Relaxed structures: P-3m1 MgI2(0001) on F-43m GaAs(110)

6 cells of MgI2(0001) on 4 of GaAs(110), with [11-20] along [1-10]; the film is strained by +4.7% and −3.9% in the plane and +0.1% along its normal. The learned potential PET-MAD placed the film on the substrate, for up to three pairs of terminations. DFT then relaxed up to 6 Å on each side of the interface, with the rest of the substrate held and the rest of the film rigid, and the same atoms of each slab alone.

The interface (48 As, 48 Ga, 36 I and 18 Mg atoms), relaxed in r2SCAN+rVV10:
150
Lattice="3.9949 0 0 0 22.5988 0 0 0 56" pbc="T T F"
As 3.987 1.229 6.507
As 3.987 6.878 6.507
As 3.987 12.528 6.507
As 3.987 18.178 6.507
Ga 1.99 2.421 7.176
Ga 1.99 8.071 7.176
Ga 1.99 13.72 7.176
Ga 1.99 19.37 7.176
Ga 3.994 0.015 8.661
Ga 3.994 5.665 8.661
Ga 3.994 11.314 8.661
Ga 3.994 16.964 8.661
As 1.995 4.246 8.761
As 1.995 9.896 8.761
As 1.995 15.546 8.761
As 1.995 21.195 8.761
As 3.994 1.387 10.726
As 3.994 7.037 10.726
As 3.994 12.687 10.726
As 3.994 18.336 10.726
Ga 1.997 2.811 10.758
Ga 1.997 8.46 10.758
Ga 1.997 14.11 10.758
Ga 1.997 19.76 10.758
Ga 0 0 12.74
As 1.998 4.237 12.74
Ga 0 5.65 12.74
As 1.998 9.887 12.74
Ga 0 11.299 12.74
As 1.998 15.537 12.74
Ga 0 16.949 12.74
As 1.998 21.186 12.74
As 0 1.412 14.737
Ga 1.998 2.825 14.737
As 0 7.062 14.737
Ga 1.998 8.475 14.737
As 0 12.712 14.737
Ga 1.998 14.124 14.737
As 0 18.361 14.737
Ga 1.998 19.774 14.737
Ga 0 0 16.735
As 1.998 4.237 16.735
Ga 0 5.65 16.735
As 1.998 9.887 16.735
Ga 0 11.299 16.735
As 1.998 15.537 16.735
Ga 0 16.949 16.735
As 1.998 21.186 16.735
As 0 1.412 18.732
Ga 1.998 2.825 18.732
As 0 7.062 18.732
Ga 1.998 8.475 18.732
As 0 12.712 18.732
Ga 1.998 14.124 18.732
As 0 18.361 18.732
Ga 1.998 19.774 18.732
Ga 0 0 20.73
As 1.998 4.237 20.73
Ga 0 5.65 20.73
As 1.998 9.887 20.73
Ga 0 11.299 20.73
As 1.998 15.537 20.73
Ga 0 16.949 20.73
As 1.998 21.186 20.73
As 0 1.412 22.727
Ga 1.998 2.825 22.727
As 0 7.062 22.727
Ga 1.998 8.475 22.727
As 0 12.712 22.727
Ga 1.998 14.124 22.727
As 0 18.361 22.727
Ga 1.998 19.774 22.727
As 1.992 4.223 24.741
Ga 3.991 5.644 24.712
As 2.003 9.861 24.75
Ga 0.007 11.284 24.708
As 2.002 15.52 24.744
Ga 0.002 16.942 24.712
As 1.991 21.161 24.747
Ga 3.987 22.583 24.706
As 3.963 1.429 26.699
As 0.003 7.068 26.727
As 0.027 12.726 26.706
As 3.988 18.368 26.725
Ga 1.966 2.848 26.793
Ga 2.005 8.495 26.818
Ga 2.025 14.147 26.801
Ga 1.986 19.795 26.813
Ga 3.964 5.231 28.299
Ga 0.041 10.908 28.293
Ga 0.023 16.535 28.302
Ga 3.95 22.212 28.285
As 1.964 4.031 28.958
As 2.04 9.72 28.965
As 2.023 15.338 28.965
As 1.952 21.024 28.956
I 0.888 1.147 32.443
I 2.849 12.448 32.435
I 2.901 4.957 32.539
I 0.822 8.663 32.53
I 0.839 16.253 32.528
I 2.913 19.958 32.549
Mg 2.89 2.409 34.12
Mg 0.847 13.708 34.113
Mg 0.875 6.186 34.227
Mg 2.833 9.937 34.159
Mg 2.864 17.478 34.225
Mg 0.902 21.231 34.178
I 0.893 3.638 35.818
I 0.843 11.215 35.8
I 2.845 14.935 35.813
I 2.891 22.516 35.812
I 2.855 7.444 35.881
I 0.884 18.731 35.887
I 0.869 1.233 39.37
I 2.866 4.999 39.37
I 0.869 8.766 39.37
I 2.866 12.532 39.37
I 0.869 16.299 39.37
I 2.866 20.065 39.37
Mg 2.866 2.474 41.037
Mg 0.869 6.24 41.037
Mg 2.866 10.006 41.037
Mg 0.869 13.773 41.037
Mg 2.866 17.539 41.037
Mg 0.869 21.306 41.037
I 0.87 3.718 42.7
I 2.868 7.484 42.7
I 0.87 11.251 42.7
I 2.868 15.017 42.7
I 0.87 18.784 42.7
I 2.868 22.55 42.7
I 0.862 1.28 46.217
I 2.859 5.046 46.217
I 0.862 8.813 46.217
I 2.859 12.579 46.217
I 0.862 16.346 46.217
I 2.859 20.112 46.217
Mg 2.86 2.526 47.873
Mg 0.862 6.293 47.873
Mg 2.86 10.059 47.873
Mg 0.862 13.826 47.873
Mg 2.86 17.592 47.873
Mg 0.862 21.359 47.873
I 2.862 0.006 49.525
I 0.865 3.773 49.525
I 2.862 7.539 49.525
I 0.865 11.306 49.525
I 2.862 15.072 49.525
I 0.865 18.839 49.525

The strained slab of P-3m1 MgI2(0001) alone (36 I and 18 Mg atoms), relaxed in r2SCAN+rVV10:
54
Lattice="3.9949 0 0 0 22.5988 0 0 0 30.24" pbc="T T F"
I 0.863 1.159 6.628
I 2.86 4.928 6.629
I 0.862 8.695 6.628
I 2.857 12.464 6.63
I 0.858 16.23 6.635
I 2.86 19.992 6.632
Mg 2.857 2.415 8.283
Mg 0.864 6.18 8.286
Mg 2.857 9.949 8.282
Mg 0.859 13.717 8.285
Mg 2.857 17.485 8.285
Mg 0.861 21.247 8.287
I 0.859 3.659 9.942
I 2.861 7.425 9.943
I 0.858 11.191 9.942
I 2.857 14.958 9.948
I 0.861 18.727 9.945
I 2.857 22.493 9.944
I 0.868 1.226 13.457
I 2.865 4.992 13.457
I 0.868 8.758 13.457
I 2.865 12.525 13.457
I 0.868 16.291 13.457
I 2.865 20.058 13.457
Mg 2.865 2.466 15.124
Mg 0.868 6.233 15.124
Mg 2.865 9.999 15.124
Mg 0.868 13.766 15.124
Mg 2.865 17.532 15.124
Mg 0.868 21.299 15.124
I 0.869 3.71 16.788
I 2.866 7.477 16.788
I 0.869 11.243 16.788
I 2.866 15.01 16.788
I 0.869 18.776 16.788
I 2.866 22.543 16.788
I 0.86 1.273 20.304
I 2.858 5.039 20.304
I 0.86 8.806 20.304
I 2.858 12.572 20.304
I 0.86 16.339 20.304
I 2.858 20.105 20.304
Mg 2.859 2.519 21.961
Mg 0.861 6.286 21.961
Mg 2.859 10.052 21.961
Mg 0.861 13.819 21.961
Mg 2.859 17.585 21.961
Mg 0.861 21.351 21.961
I 2.861 -0.001 23.612
I 0.863 3.765 23.612
I 2.861 7.532 23.612
I 0.863 11.299 23.612
I 2.861 15.065 23.612
I 0.863 18.831 23.612
